Relaxed crystal structures

YSiTe3 (R-3), relaxed in r2SCAN:
{"group": "R-3", "cell": {"a": 7.303, "c": 22.636}, "sites": [["Y", "6c", 0, 0, 0.3331], ["Si", "6c", 0, 0, 0.0509], ["Te", "18f", 0.3284, -0.001, 0.0851]]}

YSiTe3 (P-1), relaxed in r2SCAN:
{"group": "P-1", "cell": {"a": 7.454, "b": 7.472, "c": 8.172, "alpha": 91.33, "beta": 115.7, "gamma": 115.94}, "sites": [["Y", "2i", 0.172, 0.3262, 0.4979], ["Si", "2i", 0.3287, 0.845, 0.446], ["Te", "2i", -0.0001, 0.0969, 0.7555], ["Te", "2i", 0.3207, 0.7443, 0.7378], ["Te", "2i", 0.3259, 0.5824, 0.2438]]}

Y2SiO4Te (Pbcm), relaxed in r2SCAN:
{"group": "Pbcm", "cell": {"a": 6.111, "b": 6.988, "c": 11.059}, "sites": [["Y", "4d", 0.1092, 0.0313, 0.25], ["Y", "4c", 0.6117, 0.25, 0], ["Te", "4d", 0.4073, 0.4023, 0.25], ["Si", "4c", 0.1134, 0.25, 0], ["O", "8e", 0.9467, 0.2632, 0.1172], ["O", "8e", 0.2732, 0.0709, 0.0328]]}

Y3O3TeI (P4/nmm), relaxed in r2SCAN:
{"group": "P4/nmm", "origin": 2, "cell": {"a": 3.928, "c": 22.018}, "sites": [["O", "2a", 0.75, 0.25, 0], ["Y", "2c", 0.25, 0.25, 0.049], ["Te", "2c", 0.25, 0.25, 0.8586], ["Y", "2c", 0.25, 0.25, 0.2339], ["O", "4f", 0.75, 0.25, 0.2829], ["Y", "2c", 0.25, 0.25, 0.6678], ["I", "2c", 0.25, 0.25, 0.4191]]}

La2YO3TeI (P4/nmm), relaxed in r2SCAN:
{"group": "P4/nmm", "origin": 2, "cell": {"a": 4.061, "c": 22.623}, "sites": [["O", "2a", 0.75, 0.25, 0], ["La", "2c", 0.25, 0.25, 0.0543], ["Te", "2c", 0.25, 0.25, 0.8528], ["La", "2c", 0.25, 0.25, 0.2402], ["O", "4f", 0.75, 0.25, 0.2941], ["Y", "2c", 0.25, 0.25, 0.6598], ["I", "2c", 0.25, 0.25, 0.4233]]}

Y2SiPoO4 (Pbcm), relaxed in r2SCAN:
{"group": "Pbcm", "cell": {"a": 6.186, "b": 6.997, "c": 11.134}, "sites": [["Y", "4d", 0.1055, 0.0326, 0.25], ["Y", "4c", 0.6154, 0.25, 0], ["Po", "4d", 0.4055, 0.4113, 0.25], ["Si", "4c", 0.1154, 0.25, 0], ["O", "8e", 0.9498, 0.2647, 0.1164], ["O", "8e", 0.2731, 0.0712, 0.033]]}

LaYSiPoO4 (Pbcm), relaxed in r2SCAN:
{"group": "Pbcm", "cell": {"a": 6.173, "b": 7.231, "c": 11.66}, "sites": [["La", "4d", 0.0999, 0.028, 0.25], ["Y", "4c", 0.6158, 0.25, 0], ["Po", "4d", 0.4133, 0.3948, 0.25], ["Si", "4c", 0.1191, 0.25, 0], ["O", "8e", 0.9476, 0.2618, 0.1091], ["O", "8e", 0.2798, 0.0752, 0.0261]]}

LaYSiPoO4 (Pbcm), relaxed in r2SCAN:
{"group": "Pbcm", "cell": {"a": 6.529, "b": 7.184, "c": 10.941}, "sites": [["Y", "4d", 0.1075, 0.0453, 0.25], ["La", "4c", 0.6161, 0.25, 0], ["Po", "4d", 0.3982, 0.4422, 0.25], ["Si", "4c", 0.1113, 0.25, 0], ["O", "8e", 0.9589, 0.2756, 0.1195], ["O", "8e", 0.2573, 0.0782, 0.0429]]}

LaYSiO4Te (Pbcm), relaxed in r2SCAN:
{"group": "Pbcm", "cell": {"a": 6.464, "b": 7.167, "c": 10.87}, "sites": [["Y", "4d", 0.1101, 0.0448, 0.25], ["La", "4c", 0.6119, 0.25, 0], ["Te", "4d", 0.4001, 0.4392, 0.25], ["Si", "4c", 0.1096, 0.25, 0], ["O", "8e", 0.9566, 0.275, 0.1202], ["O", "8e", 0.2578, 0.0783, 0.0428]]}
